Relaxed structures from a DFT study of interstitial H near the interface of Si3N4 on Si(001)

They can include metastable forms and reference structures, such as a clean host or a free molecule. Learned potentials proposed many of the starting structures, and made any amorphous part.

A periodic cell (H19N72Si163, charge -1), relaxed in r2SCAN:
254
Lattice="11.5491 0 0 0 11.5491 0 0.5542 0.4135 28.1478" pbc="T T T"
N 6.884 3.543 0.031
Si 6.58 8.954 0.043
N 11.428 5.028 0.111
N 6.582 10.641 0.145
H 0.092 6.011 0.24
N 4.053 3.934 0.469
N 4.168 0.218 0.589
Si 9.727 0.469 0.796
Si 9.953 4.556 1.007
Si 9.736 8.476 0.974
Si 2.496 3.463 1.15
Si 5.658 3.802 1.21
Si 2.559 11.52 1.248
Si 2.83 7.726 1.334
Si 5.659 11.413 1.421
Si 5.226 7.841 1.55
Si 9.986 2.369 2.231
Si 2.14 5.665 2.349
Si 9.794 6.398 2.39
Si 5.896 5.811 2.51
Si 9.644 10.213 2.488
Si 6.006 1.92 2.577
Si 2.173 9.637 2.583
Si 2.281 1.809 2.712
Si 5.725 9.679 2.94
Si 8.047 2.162 3.729
Si 0.202 6.06 3.713
Si 0.215 2.146 3.8
Si 7.886 6.052 3.772
Si 0.108 9.883 3.774
Si 3.979 5.774 3.893
Si 7.836 9.848 3.956
Si 4.16 1.932 4.059
Si 3.848 9.735 4.228
Si 0.191 4.109 5.116
Si 7.936 4.08 5.118
Si 0.175 0.222 5.203
Si 7.901 0.27 5.229
Si 0.179 7.928 5.152
Si 7.861 7.886 5.244
Si 4.055 3.928 5.305
Si 3.957 7.7 5.325
Si 4.013 0.124 5.498
Si 9.833 4.058 6.519
Si 9.815 0.179 6.605
Si 2.07 4.03 6.568
Si 6.027 4.031 6.564
Si 2.03 7.848 6.622
Si 5.938 7.838 6.604
Si 9.816 7.858 6.557
Si 2.021 0.202 6.695
Si 6.02 0.185 6.689
Si 9.813 2.151 7.919
Si 9.814 5.947 7.938
Si 5.981 2.146 7.984
Si 2.042 2.153 7.991
Si 2.058 5.93 7.963
Si 5.971 5.93 7.963
Si 2.074 9.767 7.981
Si 5.977 9.755 7.978
Si 9.809 9.767 7.954
Si 7.911 2.148 9.321
Si 4.011 2.153 9.299
Si 7.889 5.945 9.315
Si 11.712 5.928 9.336
Si 4.011 5.954 9.289
Si 7.888 9.738 9.344
Si 4.024 9.773 9.31
Si 11.687 2.15 9.351
Si 11.718 9.744 9.353
Si 4.018 0.182 10.598
Si 7.891 0.182 10.607
Si 11.714 0.174 10.626
Si 3.998 4.068 10.683
Si 7.88 4.064 10.719
Si 11.713 4.06 10.742
Si 4.015 7.843 10.7
Si 7.873 7.815 10.742
Si 11.723 7.813 10.742
Si 5.949 0.22 11.927
Si 2.102 0.2 11.955
Si 5.912 4.082 12.046
Si 9.799 11.669 11.969
Si 2.107 4.076 12.096
Si 9.797 4.069 12.094
Si 2.112 7.824 12.114
Si 5.917 7.823 12.1
Si 9.797 7.778 12.108
Si 2.142 2.098 13.349
Si 5.881 2.124 13.317
Si 9.807 2.057 13.269
Si 2.058 9.846 13.322
Si 5.973 9.864 13.276
Si 9.793 9.752 13.353
Si 2.135 5.929 13.598
Si 5.878 5.91 13.562
Si 9.8 5.915 13.595
Si 7.855 2.018 14.528
Si 11.729 2.017 14.596
Si 4.03 10.005 14.555
Si 7.861 9.732 14.675
Si 11.699 9.774 14.719
Si 4.017 2.194 14.789
Si 7.808 5.836 14.921
Si 11.761 5.92 14.987
Si 4.017 5.922 15.112
Si 7.843 11.714 15.917
Si 4.106 8.216 15.971
Si 11.621 11.722 16.028
Si 3.983 0.262 16.094
Si 7.871 3.736 16.079
Si 11.732 3.787 16.094
Si 7.768 7.859 16.143
Si 11.829 7.972 16.25
Si 3.994 3.813 16.571
H 9.6 9.769 17.145
Si 9.664 0.679 17.3
Si 9.815 3.172 17.284
Si 9.731 8.281 17.321
Si 5.991 11.694 17.343
Si 2.346 8.677 17.402
Si 1.977 11.783 17.398
Si 5.899 8.524 17.456
Si 6.161 3.224 17.633
Si 1.816 3.31 17.744
N 6.049 10.132 18.154
N 2.092 10.245 18.259
N 6.191 1.545 18.381
N 1.633 1.639 18.475
N 2.764 7.432 18.55
N 5.655 7.375 18.73
N 9.859 4.071 18.828
H 6.372 6.654 18.785
N 6.667 4.347 18.92
H 11.585 7.165 18.907
H 6.764 10.106 18.891
N 1.357 4.515 18.96
N 4.03 5.106 19.432
Si 4.182 6.836 19.409
N 11.121 9.848 19.448
Si 9.917 11.116 19.403
Si 8.27 4.002 19.632
Si 1.352 7.327 19.552
Si 9.805 8.667 19.637
Si 11.341 4.254 19.774
Si 1.232 10.143 19.801
Si 0.774 1.357 20.043
Si 6.487 1.672 20.137
N 8.743 10.037 20.131
N 10.673 0.844 20.188
Si 5.406 4.315 20.168
H 10.017 1.613 20.319
N 8.009 2.455 20.299
Si 2.491 4.897 20.27
N 1.638 8.73 20.553
N 5.179 2.707 20.654
N 0.479 2.905 20.654
N 1.746 6.329 20.829
N 1.592 11.533 20.809
H 4.024 10.252 20.879
N 9.255 7.701 20.994
N 8.348 4.913 21.109
H 6.1 8.618 21.108
N 4.158 7.19 21.179
N 10.918 5.028 21.292
N 6.03 0.556 21.465
Si 2.582 7.729 21.535
N 5.776 5.126 21.646
H 6.582 5.735 21.639
Si 8.339 9.187 21.614
Si 9.522 6.06 21.697
N 3.113 4.381 21.813
N 6.618 9.205 21.761
N 4.009 10.408 21.889
Si 8.15 3.394 21.989
Si 11.179 3.417 22.043
Si 4.958 1.82 22.128
Si 4.304 5.719 22.212
Si 2.683 11.497 22.221
N 3.213 1.597 22.323
H 6.903 2.735 22.329
Si 5.726 10.59 22.286
N 9.732 2.659 22.378
H 11.631 8.828 22.522
Si 2.511 3.107 22.819
H 11.022 11.615 22.818
N 11.341 8.019 23.059
N 2.438 8.094 23.12
N 0.814 3.024 23.202
N 8.975 9.552 23.233
N 9.31 6.446 23.429
N 5.417 2 23.842
N 8.152 3.882 23.824
Si 9.841 8.101 23.816
N 2.124 10.859 23.807
N 10.908 11.521 23.827
N 8.239 0.969 23.932
N 4.255 5.949 23.924
Si 1.127 7.449 23.935
Si 9.124 2.46 23.958
N 6.078 10.829 24.007
N 1.391 5.807 24.08
Si 9.238 11.101 24.194
H 4.456 7.926 24.256
Si 2.695 9.266 24.316
N 3.08 3.529 24.371
Si 6.602 0.892 24.466
H 0.619 5.272 24.461
Si 8.476 5.359 24.54
Si 2.85 5.208 24.743
N 4.323 8.829 24.705
Si 12.012 2.751 24.841
Si 0.82 11.55 24.776
N 7.091 6.306 24.938
Si 5.541 5.634 25.025
N 10.318 2.518 25.117
Si 4.463 2.791 25.069
N 1.435 8.446 25.335
Si 5.579 9.78 25.288
N 1.319 1.491 25.542
N 10.12 8.403 25.556
N 5.247 4.133 25.791
N 11.998 4.1 25.894
N 8.833 10.837 25.879
N 9.218 4.972 26.092
N 6.583 1.007 26.215
N 11.913 10.722 26.152
N 3.935 1.743 26.34
Si 10.363 3.754 26.272
N 7.004 8.843 26.309
Si 11.683 9.044 26.259
Si 8.845 9.223 26.363
N 2.838 5.344 26.49
Si 6.79 7.073 26.477
N 4.767 10.582 26.531
N 5.215 6.515 26.585
Si 5.044 0.638 27.011
Si 2.317 1.724 26.951
H 4.043 10.039 26.982
Si 8.017 11.943 27.04
Si 4.462 5.06 27.069
Si 1.444 4.586 27.162
H 10.349 3.291 27.664
Si 8.619 5.106 27.724
N 7.791 6.591 27.752
Si 12.013 11.08 27.827
N 9.042 1.345 27.913
N 2.069 3.19 27.954
N 11.622 9.253 28.034
N 2.048 11.891 28.01
H 7.777 2.989 28.115
H 8.396 7.325 28.11
H 2.998 8.323 28.053
N 8.865 9.002 28.077

A periodic cell (H19N72Si163, charge -1), relaxed in r2SCAN:
254
Lattice="11.5491 0 0 0 11.5491 0 0.5542 0.4135 28.1478" pbc="T T T"
N 6.885 3.548 0
Si 6.57 8.956 0.025
N 11.426 5.034 0.098
N 6.565 10.638 0.128
H 0.122 6.004 0.258
N 4.053 3.93 0.458
N 4.151 0.205 0.575
Si 9.71 0.461 0.785
Si 9.926 4.573 0.949
Si 9.72 8.48 0.954
Si 2.495 3.454 1.133
Si 5.665 3.802 1.186
Si 2.545 11.515 1.235
Si 2.825 7.719 1.325
Si 5.649 11.411 1.401
Si 5.223 7.836 1.535
Si 9.969 2.378 2.196
Si 2.134 5.657 2.337
Si 9.775 6.395 2.362
Si 5.894 5.808 2.494
Si 9.638 10.209 2.48
Si 6.002 1.918 2.555
Si 2.163 9.631 2.573
Si 2.272 1.806 2.7
Si 5.72 9.678 2.925
Si 8.042 2.161 3.71
Si 0.188 6.054 3.691
Si 0.2 2.149 3.775
Si 7.88 6.051 3.76
Si 0.1 9.875 3.765
Si 3.976 5.77 3.879
Si 7.83 9.846 3.946
Si 4.156 1.933 4.042
Si 3.843 9.732 4.214
Si 0.182 4.107 5.101
Si 7.931 4.077 5.105
Si 0.17 7.919 5.139
Si 0.166 0.223 5.184
Si 7.896 0.27 5.216
Si 7.855 7.884 5.235
Si 4.05 3.926 5.294
Si 3.953 7.697 5.312
Si 4.009 0.124 5.483
Si 9.828 4.058 6.51
Si 9.81 7.856 6.549
Si 9.811 0.178 6.594
Si 2.064 4.03 6.555
Si 6.023 4.03 6.554
Si 2.025 7.843 6.609
Si 5.933 7.836 6.595
Si 2.015 0.203 6.679
Si 6.015 0.184 6.677
Si 9.811 2.15 7.911
Si 9.811 5.946 7.934
Si 9.806 9.766 7.946
Si 5.977 2.146 7.974
Si 2.038 2.152 7.979
Si 2.054 5.929 7.955
Si 5.967 5.929 7.955
Si 2.068 9.767 7.968
Si 5.973 9.754 7.969
Si 7.908 2.148 9.313
Si 11.686 2.149 9.344
Si 4.007 2.153 9.289
Si 7.885 5.945 9.311
Si 11.711 5.929 9.334
Si 4.008 5.953 9.283
Si 7.884 9.737 9.337
Si 11.717 9.743 9.347
Si 4.019 9.773 9.301
Si 4.015 0.184 10.59
Si 7.889 0.182 10.601
Si 11.714 0.173 10.622
Si 3.997 4.067 10.678
Si 7.878 4.063 10.714
Si 11.714 4.058 10.74
Si 4.013 7.844 10.695
Si 7.869 7.817 10.739
Si 11.726 7.815 10.743
Si 5.946 0.222 11.92
Si 2.102 0.203 11.954
Si 5.91 4.081 12.043
Si 9.797 11.67 11.964
Si 2.11 4.076 12.096
Si 9.795 4.068 12.09
Si 2.118 7.828 12.12
Si 5.913 7.826 12.1
Si 9.795 7.78 12.106
Si 5.878 2.123 13.315
Si 9.805 2.055 13.266
Si 2.072 9.854 13.328
Si 5.97 9.87 13.277
Si 2.144 2.099 13.353
Si 9.792 9.755 13.351
Si 2.14 5.927 13.602
Si 5.876 5.908 13.561
Si 9.8 5.914 13.593
Si 7.851 2.016 14.527
Si 11.727 2.021 14.595
Si 4.041 10.022 14.577
Si 7.858 9.736 14.674
Si 11.705 9.777 14.709
Si 4.021 2.19 14.796
Si 7.807 5.838 14.919
Si 11.761 5.919 14.987
Si 4.022 5.918 15.122
Si 7.848 11.716 15.922
Si 4.115 8.218 15.975
Si 11.636 11.722 16.019
Si 4.007 0.279 16.137
Si 7.867 3.734 16.077
Si 11.719 3.787 16.102
Si 7.767 7.861 16.141
Si 11.837 7.976 16.24
Si 3.992 3.792 16.589
H 9.612 9.785 17.105
Si 9.681 0.68 17.285
Si 9.799 3.154 17.288
Si 9.738 8.299 17.298
Si 2.353 8.675 17.4
Si 6.031 11.697 17.394
Si 1.978 11.783 17.41
Si 5.905 8.523 17.464
Si 6.179 3.205 17.649
Si 1.796 3.294 17.753
N 6.075 10.125 18.177
N 2.102 10.241 18.26
N 6.294 1.541 18.456
N 1.599 1.627 18.493
N 2.762 7.424 18.542
N 5.649 7.366 18.731
H 6.386 6.672 18.823
N 9.812 3.991 18.867
N 6.656 4.323 18.937
H 11.583 7.167 18.889
H 6.8 10.088 18.906
N 1.333 4.497 18.964
N 4.017 5.09 19.422
Si 4.175 6.823 19.405
N 11.12 9.892 19.425
Si 9.91 11.153 19.406
Si 1.347 7.322 19.541
Si 9.812 8.714 19.601
Si 8.235 4.057 19.677
Si 11.323 4.229 19.792
Si 1.231 10.145 19.795
Si 0.751 1.356 20.075
N 8.728 10.07 20.098
Si 6.444 1.682 20.227
Si 5.376 4.296 20.182
N 10.639 0.849 20.259
Si 2.476 4.887 20.269
H 10.018 1.617 20.497
N 1.621 8.725 20.543
N 7.854 2.612 20.617
N 5.125 2.698 20.694
N 0.46 2.902 20.686
N 1.746 6.327 20.817
H 4 10.26 20.846
N 1.58 11.526 20.812
N 9.298 7.761 20.962
H 6.122 8.637 21.036
N 8.399 5.052 21.059
N 4.153 7.178 21.172
N 10.95 5.059 21.283
N 5.989 0.544 21.49
Si 2.576 7.725 21.526
N 5.78 5.118 21.635
H 6.577 5.741 21.611
Si 8.347 9.21 21.59
Si 9.594 6.148 21.665
N 6.62 9.204 21.72
N 3.111 4.375 21.807
N 3.983 10.382 21.86
Si 8.341 3.588 22.018
Si 11.197 3.457 22.097
Si 4.899 1.786 22.152
Si 4.303 5.712 22.207
Si 2.66 11.468 22.226
N 3.183 1.57 22.346
Si 5.695 10.554 22.279
N 9.748 2.801 22.531
H 11.626 8.807 22.522
Si 2.521 3.105 22.828
H 11.03 11.634 22.79
N 11.325 7.989 23.041
N 2.418 8.074 23.112
N 0.851 3.045 23.208
N 8.969 9.543 23.208
N 9.288 6.461 23.387
N 7.891 3.95 23.629
N 8.191 0.895 23.759
N 5.45 2.01 23.812
Si 9.828 8.105 23.808
N 2.116 10.834 23.804
N 10.914 11.495 23.793
N 4.24 5.945 23.912
Si 1.109 7.424 23.929
N 6.013 10.793 23.99
N 1.374 5.784 24.086
Si 9.23 11.112 24.131
Si 8.868 2.478 24.194
H 4.437 7.901 24.233
Si 2.674 9.24 24.315
Si 6.595 0.838 24.427
N 3.111 3.524 24.365
Si 8.382 5.381 24.436
H 0.618 5.262 24.524
Si 2.845 5.196 24.737
N 4.298 8.793 24.697
Si 12.005 2.741 24.825
Si 0.806 11.543 24.76
N 7.046 6.361 24.885
N 10.339 2.496 25.046
Si 5.524 5.639 25.012
Si 4.492 2.785 25.064
N 1.409 8.428 25.325
Si 5.536 9.762 25.291
N 1.321 1.482 25.522
H 8.091 2.544 25.497
N 10.101 8.411 25.539
N 5.261 4.136 25.785
N 8.83 10.861 25.833
N 11.965 4.085 25.901
N 9.154 4.941 25.963
N 11.902 10.716 26.137
N 6.529 0.9 26.179
Si 10.306 3.718 26.202
Si 11.665 9.04 26.247
N 3.936 1.728 26.319
N 6.981 8.864 26.293
Si 8.831 9.254 26.334
Si 6.772 7.097 26.445
N 2.83 5.33 26.48
N 4.689 10.534 26.532
N 5.206 6.514 26.575
Si 2.314 1.718 26.929
Si 7.996 0.398 27.006
Si 5.008 0.587 26.993
H 3.954 9.992 26.964
Si 4.458 5.056 27.06
Si 1.427 4.575 27.151
H 10.209 3.293 27.602
Si 8.606 5.1 27.628
N 7.801 6.596 27.684
Si 12 11.08 27.811
N 9.016 1.323 27.917
N 2.068 3.182 27.938
H 8.413 7.321 28.046
H 2.985 8.312 28.046
N 8.855 9.015 28.048
N 11.611 9.252 28.021
N 2.037 11.888 27.996
H 7.764 2.99 28.065

A periodic cell (H19N72Si163, net moment 1 μB), relaxed in r2SCAN:
254
Lattice="11.5491 0 0 0 11.5491 0 0.5542 0.4135 28.1478" pbc="T T T"
N 6.859 3.53 0.015
N 11.397 5.03 0.08
Si 6.569 8.957 0.069
N 6.553 10.645 0.112
H 0.132 5.977 0.301
N 4.045 3.923 0.459
N 4.159 0.224 0.565
Si 9.717 0.456 0.804
Si 9.931 4.56 0.996
Si 9.723 8.467 0.976
Si 2.483 3.46 1.154
Si 5.647 3.796 1.221
Si 2.549 11.518 1.238
Si 2.816 7.729 1.322
Si 5.646 11.421 1.417
Si 5.208 7.829 1.548
Si 9.971 2.368 2.224
Si 2.131 5.669 2.345
Si 9.773 6.397 2.38
Si 5.891 5.806 2.513
Si 9.634 10.208 2.482
Si 5.995 1.919 2.583
Si 2.164 9.637 2.574
Si 2.266 1.802 2.704
Si 5.721 9.678 2.926
Si 8.038 2.164 3.727
Si 0.189 6.055 3.704
Si 0.203 2.147 3.793
Si 7.877 6.05 3.775
Si 0.102 9.884 3.768
Si 3.969 5.773 3.889
Si 7.828 9.849 3.951
Si 4.144 1.931 4.054
Si 3.842 9.731 4.216
Si 0.187 4.109 5.114
Si 7.934 4.079 5.122
Si 0.171 7.926 5.146
Si 0.166 0.222 5.199
Si 7.897 0.27 5.227
Si 7.856 7.888 5.244
Si 4.048 3.927 5.304
Si 3.95 7.7 5.323
Si 4.007 0.119 5.49
Si 9.834 4.058 6.521
Si 9.81 0.178 6.603
Si 2.066 4.029 6.569
Si 6.022 4.032 6.563
Si 2.022 7.843 6.62
Si 5.932 7.838 6.602
Si 9.812 7.859 6.555
Si 2.016 0.197 6.689
Si 6.013 0.186 6.683
Si 9.817 2.149 7.916
Si 9.815 5.949 7.937
Si 9.805 9.769 7.949
Si 2.046 2.148 7.986
Si 5.979 2.146 7.979
Si 2.057 5.929 7.965
Si 5.969 5.931 7.961
Si 2.068 9.765 7.977
Si 5.972 9.757 7.973
Si 7.914 2.15 9.315
Si 11.692 2.147 9.349
Si 4.013 2.15 9.298
Si 7.889 5.948 9.313
Si 11.712 5.932 9.339
Si 4.011 5.953 9.29
Si 7.884 9.739 9.338
Si 4.019 9.771 9.308
Si 11.714 9.745 9.351
Si 4.021 0.181 10.599
Si 7.893 0.182 10.602
Si 11.719 0.173 10.63
Si 4.004 4.065 10.685
Si 7.884 4.064 10.716
Si 11.72 4.058 10.742
Si 4.015 7.844 10.702
Si 7.871 7.82 10.741
Si 11.726 7.82 10.745
Si 5.955 0.219 11.922
Si 2.107 0.201 11.959
Si 5.921 4.082 12.044
Si 9.8 11.671 11.967
Si 2.114 4.079 12.095
Si 9.801 4.07 12.089
Si 2.117 7.831 12.118
Si 5.918 7.825 12.101
Si 9.796 7.783 12.104
Si 5.885 2.123 13.312
Si 9.808 2.058 13.267
Si 2.079 9.852 13.332
Si 5.981 9.866 13.277
Si 2.148 2.102 13.352
Si 9.8 9.757 13.352
Si 2.14 5.934 13.596
Si 5.882 5.909 13.558
Si 9.806 5.918 13.588
Si 7.856 2.015 14.531
Si 11.73 2.021 14.594
Si 4.052 10.018 14.575
Si 7.868 9.736 14.676
Si 11.714 9.778 14.716
Si 4.028 2.188 14.79
Si 7.813 5.846 14.917
Si 11.764 5.928 14.986
Si 4.024 5.928 15.114
Si 7.853 11.714 15.926
Si 4.126 8.217 15.977
Si 11.648 11.723 16.023
Si 4.011 0.279 16.128
Si 7.869 3.745 16.073
Si 11.727 3.794 16.093
Si 7.773 7.865 16.147
Si 11.848 7.978 16.249
Si 3.999 3.804 16.561
H 9.61 9.791 17.17
Si 9.687 0.679 17.283
Si 9.805 3.149 17.264
Si 9.745 8.297 17.302
Si 2.365 8.686 17.398
Si 6.027 11.693 17.38
Si 1.995 11.787 17.403
Si 5.914 8.531 17.466
Si 6.169 3.216 17.626
Si 1.819 3.306 17.722
N 6.07 10.132 18.193
N 2.116 10.25 18.277
N 6.282 1.545 18.453
N 1.627 1.641 18.494
N 2.785 7.445 18.566
H 6.389 6.658 18.79
N 5.678 7.384 18.761
N 9.818 4.005 18.863
N 6.66 4.33 18.946
N 1.355 4.525 18.944
H 11.592 7.182 18.919
H 6.822 10.097 18.892
Si 4.196 6.844 19.41
Si 9.93 11.155 19.398
N 4.04 5.109 19.45
Si 1.367 7.34 19.548
N 11.134 9.892 19.467
Si 8.241 4.071 19.637
Si 9.828 8.709 19.603
Si 11.344 4.256 19.738
Si 1.249 10.152 19.799
Si 0.778 1.368 20.049
N 8.747 10.071 20.117
N 10.66 0.871 20.249
Si 6.425 1.673 20.195
Si 5.389 4.306 20.187
H 10.043 1.673 20.312
Si 2.487 4.9 20.258
N 7.857 2.596 20.595
N 1.638 8.738 20.568
N 5.135 2.71 20.705
N 0.488 2.929 20.654
N 1.763 6.335 20.826
N 1.587 11.542 20.822
H 4 10.248 20.86
N 9.298 7.755 20.986
H 6.141 8.67 21.015
N 8.398 5.042 21.078
N 10.965 5.088 21.25
N 4.175 7.172 21.197
N 6.006 0.559 21.503
Si 2.595 7.728 21.535
H 6.503 5.815 21.61
Si 8.352 9.211 21.583
N 5.801 5.089 21.692
Si 9.605 6.151 21.66
N 6.626 9.21 21.733
N 3.1 4.368 21.812
Si 8.303 3.572 21.937
N 3.993 10.392 21.873
Si 11.283 3.533 22.038
Si 4.904 1.794 22.145
Si 4.289 5.701 22.211
Si 2.658 11.468 22.228
Si 5.703 10.563 22.276
N 3.198 1.567 22.381
H 11.601 8.72 22.435
N 9.787 2.909 22.451
Si 2.52 3.102 22.834
H 11.036 11.542 22.787
N 11.315 7.961 23.043
N 2.42 8.075 23.122
N 0.831 3.042 23.214
N 8.971 9.528 23.221
N 9.304 6.396 23.409
N 7.91 3.766 23.717
N 8.224 0.922 23.829
N 5.493 2.074 23.811
Si 9.832 8.089 23.824
N 2.099 10.833 23.804
N 10.889 11.541 23.797
Si 9.153 2.337 23.903
N 4.21 5.953 23.915
Si 1.111 7.429 23.934
H 6.945 3.54 23.99
N 6.043 10.817 23.991
N 1.352 5.784 24.094
H 4.443 7.936 24.205
Si 9.237 11.052 24.17
Si 2.672 9.245 24.324
Si 6.588 0.853 24.442
N 3.09 3.529 24.373
H 0.593 5.281 24.547
Si 8.423 5.398 24.52
Si 2.821 5.203 24.746
N 4.307 8.817 24.69
Si 12 2.744 24.841
Si 0.804 11.537 24.771
N 7.036 6.301 24.885
Si 5.471 5.675 25.029
N 10.285 2.499 25.085
Si 4.467 2.799 25.075
N 1.407 8.431 25.328
Si 5.563 9.76 25.287
N 1.305 1.482 25.522
N 10.097 8.39 25.546
N 5.258 4.148 25.774
N 8.807 10.829 25.839
N 11.948 4.08 25.904
N 9.118 4.874 26.005
N 11.882 10.714 26.139
N 6.589 1.008 26.175
N 3.937 1.725 26.302
Si 10.314 3.713 26.264
N 6.985 8.837 26.264
Si 11.668 9.035 26.268
Si 8.816 9.218 26.353
N 2.822 5.33 26.482
Si 6.766 7.087 26.461
N 4.749 10.58 26.508
N 5.19 6.525 26.576
Si 2.314 1.71 26.94
Si 5.046 0.628 27.002
H 4.064 10.03 27.012
Si 8.012 11.934 27.031
Si 4.447 5.057 27.079
Si 1.423 4.571 27.166
H 10.246 3.246 27.64
Si 8.593 5.08 27.702
N 7.812 6.583 27.673
Si 12 11.077 27.826
N 9.053 1.325 27.88
N 2.067 3.175 27.928
H 2.993 8.328 28.036
N 11.605 9.246 28.024
N 2.047 11.876 27.981
H 7.758 2.976 28.122
H 8.384 7.315 28.085
N 8.846 9.005 28.059
